Relaxed structures from a DFT study of SiH4 adsorbed on bare NiO(100)

They can include metastable forms and reference structures, such as a clean host or a free molecule. Learned potentials proposed many of the starting structures, and made any amorphous part.

A slab (H4Ni48O48Si), relaxed in r2SCAN+rVV10 with the first 32 atoms held:
101
Lattice="11.7369 0 0 0 11.7369 0 0 0 21" pbc="T T F"
O 1.479 1.464 5
O 4.413 1.464 5
O 7.348 1.464 5
O 10.282 1.464 5
Ni 0.016 2.931 5.016
Ni 2.951 2.931 5.016
Ni 5.885 2.931 5.016
Ni 8.819 2.931 5.016
O 1.479 4.398 5
O 4.413 4.398 5
O 7.348 4.398 5
O 10.282 4.398 5
Ni 0.016 5.865 5.016
Ni 2.951 5.865 5.016
Ni 5.885 5.865 5.016
Ni 8.819 5.865 5.016
O 1.479 7.332 5
O 4.413 7.332 5
O 7.348 7.332 5
O 10.282 7.332 5
Ni 0.016 8.799 5.016
Ni 2.951 8.799 5.016
Ni 5.885 8.799 5.016
Ni 8.819 8.799 5.016
O 1.479 10.266 5
O 4.413 10.266 5
O 7.348 10.266 5
O 10.282 10.266 5
Ni 0.016 11.733 5.016
Ni 2.951 11.733 5.016
Ni 5.885 11.733 5.016
Ni 8.819 11.733 5.016
Ni 4.389 4.389 7.048
Ni 7.328 7.333 7.037
O 0 0 7.056
O 8.807 0 7.052
Ni 1.464 1.464 7.055
Ni 4.397 1.46 7.057
Ni 7.333 1.463 7.055
Ni 10.269 1.468 7.057
O 2.928 2.928 7.056
O 5.859 2.929 7.054
O 8.799 2.93 7.059
O 11.733 2.932 7.056
Ni 1.459 4.396 7.057
Ni 7.337 4.399 7.064
Ni 10.261 4.402 7.063
O 2.929 5.858 7.054
O 5.875 5.876 7.062
O 8.784 5.872 7.083
O 11.734 5.865 7.058
Ni 1.463 7.332 7.055
Ni 4.396 7.336 7.062
Ni 10.262 7.33 7.059
O -0.001 8.806 7.053
O 2.929 8.799 7.059
O 5.866 8.787 7.081
O 8.788 8.79 7.085
Ni 1.468 10.268 7.057
Ni 4.402 10.262 7.06
Ni 7.329 10.262 7.059
Ni 10.274 10.274 7.052
O 2.931 11.734 7.056
O 5.865 11.735 7.057
Ni 8.788 0.017 9.093
Ni 11.729 0.01 9.101
O 1.45 1.464 9.116
O 4.382 1.455 9.117
O 7.319 1.459 9.113
O 10.255 1.471 9.117
Ni 2.898 2.917 9.1
Ni 5.842 2.904 9.099
Ni 8.776 2.931 9.102
Ni 11.716 2.93 9.102
O 1.441 4.396 9.117
O 4.351 4.363 9.108
O 7.283 4.373 9.107
O 10.27 4.381 9.111
Ni 5.751 5.773 9.08
Ni 2.886 5.86 9.098
Ni 11.714 5.87 9.099
O 1.446 7.333 9.113
O 4.356 7.297 9.106
O 10.274 7.369 9.086
Ni 0.001 8.807 9.094
Ni 2.916 8.796 9.102
Ni 8.871 8.877 9.137
O 1.457 10.269 9.117
O 4.369 10.284 9.109
O 7.355 10.281 9.085
O 10.285 10.301 9.105
Ni 2.914 11.732 9.102
Ni 5.852 11.73 9.098
Ni 8.834 5.829 9.233
O 7.245 7.258 9.229
Ni 5.813 8.838 9.232
H 8.582 6.248 10.882
Si 7.444 7.458 10.902
H 6.231 8.591 10.883
H 8.502 8.524 11.155
H 6.738 6.745 12.003

A slab (H4Ni48O48Si), relaxed in r2SCAN+rVV10 with the first 32 atoms held:
101
Lattice="11.7369 0 0 0 11.7369 0 0 0 21" pbc="T T F"
O 1.479 1.464 5
O 4.413 1.464 5
O 7.348 1.464 5
O 10.282 1.464 5
Ni 0.016 2.931 5.016
Ni 2.951 2.931 5.016
Ni 5.885 2.931 5.016
Ni 8.819 2.931 5.016
O 1.479 4.398 5
O 4.413 4.398 5
O 7.348 4.398 5
O 10.282 4.398 5
Ni 0.016 5.865 5.016
Ni 2.951 5.865 5.016
Ni 5.885 5.865 5.016
Ni 8.819 5.865 5.016
O 1.479 7.332 5
O 4.413 7.332 5
O 7.348 7.332 5
O 10.282 7.332 5
Ni 0.016 8.799 5.016
Ni 2.951 8.799 5.016
Ni 5.885 8.799 5.016
Ni 8.819 8.799 5.016
O 1.479 10.266 5
O 4.413 10.266 5
O 7.348 10.266 5
O 10.282 10.266 5
Ni 0.016 11.733 5.016
Ni 2.951 11.733 5.016
Ni 5.885 11.733 5.016
Ni 8.819 11.733 5.016
Ni 1.46 1.465 7.037
Ni 10.258 10.258 7.048
O 0.007 0.007 7.062
O 2.915 0.004 7.083
Ni 4.394 1.461 7.059
Ni 7.332 1.464 7.055
Ni 10.265 1.468 7.062
O 2.92 2.921 7.085
O 5.868 2.938 7.052
O 8.797 2.931 7.059
O 11.734 2.919 7.081
Ni 1.46 4.394 7.059
Ni 4.405 4.405 7.052
Ni 7.337 4.4 7.057
Ni 10.271 4.394 7.06
O 2.938 5.868 7.052
O 5.869 5.869 7.056
O 8.799 5.866 7.056
O 11.733 5.867 7.057
Ni 1.464 7.331 7.055
Ni 4.4 7.336 7.057
Ni 7.333 7.332 7.055
Ni 10.266 7.328 7.057
O 2.931 8.798 7.059
O 5.865 8.8 7.056
O 8.796 8.796 7.056
O 11.727 8.798 7.054
Ni 1.468 10.267 7.063
Ni 4.393 10.271 7.063
Ni 7.328 10.265 7.057
O 5.865 11.733 7.058
O 8.797 11.726 7.054
Ni 5.845 0.001 9.099
O 10.225 1.428 9.106
O 4.405 1.501 9.086
O 7.315 1.465 9.113
Ni 5.87 2.939 9.094
Ni 8.785 2.927 9.102
Ni 3.003 3.01 9.136
O 1.487 4.413 9.085
O 4.417 4.432 9.105
O 7.326 4.401 9.117
O 10.238 4.416 9.109
Ni 2.92 5.885 9.093
Ni 5.861 5.878 9.101
Ni 8.782 5.864 9.103
Ni 11.72 5.861 9.099
O 1.45 7.328 9.113
O 4.386 7.34 9.117
O 7.318 7.332 9.116
O 10.25 7.324 9.117
Ni 2.908 8.8 9.102
Ni 5.847 8.799 9.102
Ni 8.767 8.785 9.1
Ni 11.711 8.772 9.099
O 1.414 10.242 9.107
O 10.22 10.232 9.108
O 4.402 10.25 9.111
O 7.309 10.264 9.117
Ni 11.62 11.642 9.08
Ni 8.755 11.728 9.098
O 1.378 1.391 9.229
Ni 11.682 2.97 9.232
Ni 2.965 11.698 9.233
H 2.713 0.38 10.882
Si 1.574 1.588 10.903
H 0.361 2.722 10.882
H 2.63 2.652 11.164
H 0.863 0.87 11.998
